Relaxed structures: amorphous Ta76Bi24 oxide

A learned potential made each cell by melting and quenching, and DFT then relaxed it at 0 K.

A cell of the glass, with its volume free (Bi7O68Ta23), relaxed in r2SCAN+rVV10:
98
Lattice="11.398 0 0 0 11.398 0 0 0 11.398" pbc="T T T"
O 10.023 3.381 0.364
O 10.44 6.419 0.5
Ta 10.185 8.288 0.5
O 3.149 3.997 0.616
O 4.734 8.367 0.776
Ta 6.524 8.969 0.935
O 8.553 9.01 0.932
O 11.313 0.141 0.98
O 6.93 6.919 1.132
O 2.576 9.955 1.172
Ta 9.846 4.896 1.657
Bi 4.121 5.582 1.821
O 11.087 8.937 1.987
Bi 1.01 2.542 2.109
O 2.372 6.592 2.16
O 0.022 4.695 2.416
O 2.775 1.239 2.501
O 4.859 10.452 2.618
O 9.123 6.462 2.744
Ta 10.972 10.963 2.685
O 8.766 3.792 2.81
O 6.82 8.817 2.891
Ta 2.967 10.84 2.852
Ta 7.318 6.815 2.995
O 6.401 5.193 3.123
O 11.04 1.343 3.317
O 9.168 10.542 3.296
O 1.182 10.392 3.495
Bi 1.485 7.627 3.697
O 3.313 8.871 3.746
O 1.584 3.493 3.915
O 4.044 4.661 3.926
O 5.397 7.211 4.042
Ta 5.189 9.212 4.156
O 7.831 1.418 4.474
Ta 8.013 10.935 4.715
O 6.059 11.001 4.731
Bi 4.991 1.627 4.757
Bi 8.685 3.306 4.834
O 3.488 11.385 4.842
Ta 5.582 5.384 5.021
O 1.957 6.12 5.147
O 7.635 6.452 5.109
O 6.627 3.864 5.323
Ta 2.442 4.301 5.288
O 7.354 9.085 5.31
O 0.849 0.124 5.826
O 2.996 2.367 5.807
O 4.669 8.944 5.961
O 9.115 11.012 6.183
O 4.148 4.799 6.342
Ta 2.371 0.595 6.484
Ta 7.473 7.683 6.605
O 5.739 6.554 6.715
O 5.295 1.625 6.831
O 10.47 2.027 6.861
O 1.15 4.156 6.857
O 9.145 8.363 7.196
O 3.104 10.431 7.472
O 7.844 1.566 7.669
Ta 9.483 0.668 7.771
Ta 4.203 8.964 7.762
O 6.305 8.897 7.886
O 3.385 7.257 8.019
O 1.552 1.577 8.078
Ta 0.264 3.047 8.056
O 6.035 4.012 8.135
O 7.865 6.37 8.118
Ta 4.867 5.435 8.182
O 0.379 7.976 8.188
O 10.86 10.693 8.223
Ta 6.065 2.071 8.487
O 10.092 4.139 8.683
Ta 10.292 8.909 8.661
O 5.779 0.199 8.942
Bi 1.592 6.329 9.024
O 8.451 10.511 8.989
O 3.36 4.782 9.116
O 10.132 1.69 9.42
Ta 6.695 10.11 9.506
O 4.509 2.428 9.64
O 1.139 3.638 9.71
O 5.696 6.253 9.675
O 4.605 9.293 9.671
Ta 7.619 6.584 9.917
O 9.281 7.691 9.904
O 2.178 10.05 9.934
O 7.444 2.513 9.966
Ta 9.126 3.304 10.108
Bi 0.686 0.127 10.279
Ta 2.91 3.094 10.399
O 6.912 8.353 10.462
O 10.964 9.38 10.534
O 8.273 5.026 10.722
O 2.337 7.337 10.751
O 2.228 1.525 11.075
Ta 3.182 8.974 11.058
O 6.501 10.61 11.386

A cell of the glass, with its volume free (Bi7O68Ta23), relaxed in r2SCAN+rVV10:
98
Lattice="11.3848 0 0 0 11.3848 0 0 0 11.3848" pbc="T T T"
O 6.001 2.207 0.446
O 1.712 4.964 0.442
Ta 0.886 6.612 0.637
O 8.586 2.506 0.672
O 3.702 1.184 0.779
O 1.407 2.335 0.883
Bi 11.033 3.504 0.995
O 11.008 8.253 0.951
Ta 9.284 0.747 1.204
Bi 3.198 3.452 1.175
O 6.101 4.748 1.178
O 2.603 10.255 1.206
O 6.82 9.078 1.456
O 9.897 10.227 1.548
Ta 7.071 3.281 1.655
Bi 6.729 6.82 1.865
O 11.049 5.769 1.958
O 4.55 6.991 2.001
O 7.713 0.298 2.218
O 10.497 1.539 2.245
O 1.855 7.221 2.155
Ta 3.429 0.2 2.401
O 8.457 4.57 2.541
O 9.056 7.239 2.602
O 5.023 10.772 2.785
Ta 10.232 8.822 2.913
O 3.611 2.051 3.102
Ta 6.909 10.192 3.222
Ta 3.313 6.739 3.281
O 6.495 2.725 3.365
O 2.91 4.867 3.355
Ta 9.786 5.634 3.407
O 11.042 3.912 3.534
O 0.333 9.614 3.677
O 8.768 9.631 3.732
O 2.21 11.319 3.812
O 6.292 8.478 3.937
O 2.939 8.401 4.293
O 10.897 7.204 4.37
Bi 3.75 3.367 4.754
O 4.663 6.263 4.756
O 6.786 11.23 4.783
Bi 7.613 1.781 4.934
Ta 1.914 9.81 4.927
O 7.758 6.597 5.061
O 1.767 2.818 5.26
Ta 0.13 3.711 5.33
O 9.668 4.979 5.289
Ta 5.944 7.396 5.468
O 0.861 5.34 5.907
O 0.607 9.047 6.137
Ta 0.327 7.195 6.218
O 6.046 2.069 6.258
O 2.912 10.592 6.32
O 10.408 2.673 6.449
O 5.104 8.715 6.431
O 7.548 4.108 6.673
Ta 8.425 5.765 6.679
O 2.405 7.174 6.751
O 9.925 7.106 6.951
O 6.546 6.553 7.155
O 4.436 3.776 7.382
Bi 4.461 10.276 7.701
Ta 6.35 3.092 7.894
O 9.99 4.721 8.1
O 1.856 2.374 8.266
O 0.552 7.017 8.281
O 10.723 0.975 8.378
Ta 9.945 2.675 8.375
O 8.093 2.364 8.536
Ta 2.579 7.104 8.586
Ta 3.111 3.605 8.706
O 8.293 6.398 8.746
O 3.048 9.005 8.774
O 5.417 1.707 8.879
O 2.216 5.19 8.983
O 4.418 6.624 8.952
O 6.288 4.621 9.117
Ta 10.237 6.502 9.079
O 6.357 8.6 9.063
Ta 6.308 6.584 9.186
O 10.137 8.301 9.694
Bi 0.817 1.101 9.946
O 3.454 11.242 10.021
O 10.86 2.959 10.064
O 3.72 2.969 10.362
O 0.812 10.069 10.446
Ta 4.92 1.18 10.651
O 10.85 5.9 10.711
O 1.992 7.627 10.658
O 6.09 11.094 10.711
Ta 2.846 9.558 10.834
O 8.431 9.742 10.785
Ta 6.617 9.263 10.87
O 10.221 0.282 10.952
O 6.73 7.106 11.035
Ta 10.417 9.621 11.035
O 4.573 8.98 11.131

A cell of the glass, with its volume free (Bi8O72Ta24), relaxed in r2SCAN+rVV10:
104
Lattice="11.4563 0 0 0 11.4563 0 0 0 11.4563" pbc="T T T"
Bi 6.388 5.316 0.172
Ta 3.124 6.566 0.278
O 10.608 10.593 0.332
O 8.409 0.771 0.541
O 7.661 9.461 0.457
O 10.036 4.507 0.826
O 10.7 7.312 0.904
O 4.816 7.435 0.952
O 2.187 8.126 0.962
Ta 5.794 9.344 0.964
O 7.896 3.271 1.145
Ta 6.687 1.529 1.341
O 3.608 5.041 1.265
O 1.461 10.72 1.355
Ta 0.024 5.746 1.45
O 6.153 11.224 1.478
Ta 3.291 3.096 1.633
O 7.847 6.154 1.647
O 4.093 10.087 1.677
O 5.086 2.581 1.86
O 1.04 3.835 1.872
Ta 2.536 9.491 2.314
Ta 8.629 4.651 2.394
O 2.311 1.687 2.487
O 6.295 8.547 2.733
O 1.114 6.385 2.964
O 10.778 1.687 3.14
O 10.194 5.588 3.132
O 7.221 1.725 3.221
O 6.743 4.521 3.161
Bi 5.098 6.825 3.313
Ta 0.917 2.68 3.377
O 2.967 3.885 3.631
O 3.506 8.324 3.695
O 8.729 11.054 3.883
O 8.83 3.43 3.961
O 2.248 10.482 3.98
Ta 9.136 1.391 4.217
Ta 6.612 3.22 4.547
O 0.399 4.094 4.587
Ta 0.243 5.984 4.604
Bi 7.344 9.509 4.583
O 5.409 10.392 4.668
O 10.686 7.696 4.931
O 5.031 2.103 4.968
O 1.924 1.999 5.071
O 5.036 4.59 5.142
Ta 3.696 9.917 5.169
Ta 3.521 3.179 5.276
O 6.119 7.105 5.27
O 7.727 1.929 5.605
O 1.685 6.555 5.666
O 10.189 1.502 5.795
O 7.359 4.428 5.957
Bi 1.119 0.352 6.276
O 1.406 9.113 6.307
O 3.928 8.533 6.427
Ta 10.997 8.614 6.532
O 7.568 10.725 6.528
O 3.24 11.22 6.454
O 10.748 5.398 6.564
Ta 5.957 5.726 6.556
Bi 8.968 3.108 6.936
O 3.089 3.857 6.95
O 10.403 10.384 6.909
Ta 2.448 7.571 7.262
O 9.206 8.268 7.338
O 4.167 6.306 7.366
O 5.458 4.188 7.844
O 7.27 6.354 7.79
Ta 8.627 10.165 7.856
O 1.553 1.394 8.035
O 0.316 7.599 7.954
O 7.514 2.228 8.305
Ta 11.332 5.459 8.286
O 1.835 5.837 8.254
Ta 3.668 4.806 8.661
O 7.246 9.065 8.689
O 2.733 8.6 8.829
O 4.343 1.806 8.901
O 10.695 3.87 8.977
Bi 4.14 10.201 8.96
Ta 8.178 7.418 9.081
Ta 6.024 2.801 9.292
O 9.936 6.409 9.291
O 8.769 11.387 9.348
O 2.272 3.75 9.443
Ta 2.498 1.888 9.572
O 0.497 10.09 9.629
O 3.662 6.356 9.998
O 9.439 8.89 9.966
O 7.533 4.135 10.094
O 4.855 4.186 10.139
O 2.779 11.362 10.241
Bi 11.409 8.077 10.376
O 7.149 6.948 10.512
O 0.701 1.512 10.614
O 5.108 9.482 10.682
Bi 9.287 3.048 10.786
O 6.222 1.848 10.924
Ta 0.936 11.194 11.048
Ta 8.901 10.614 11.114
O 3.082 2.374 11.436
O 1.299 5.839 11.452
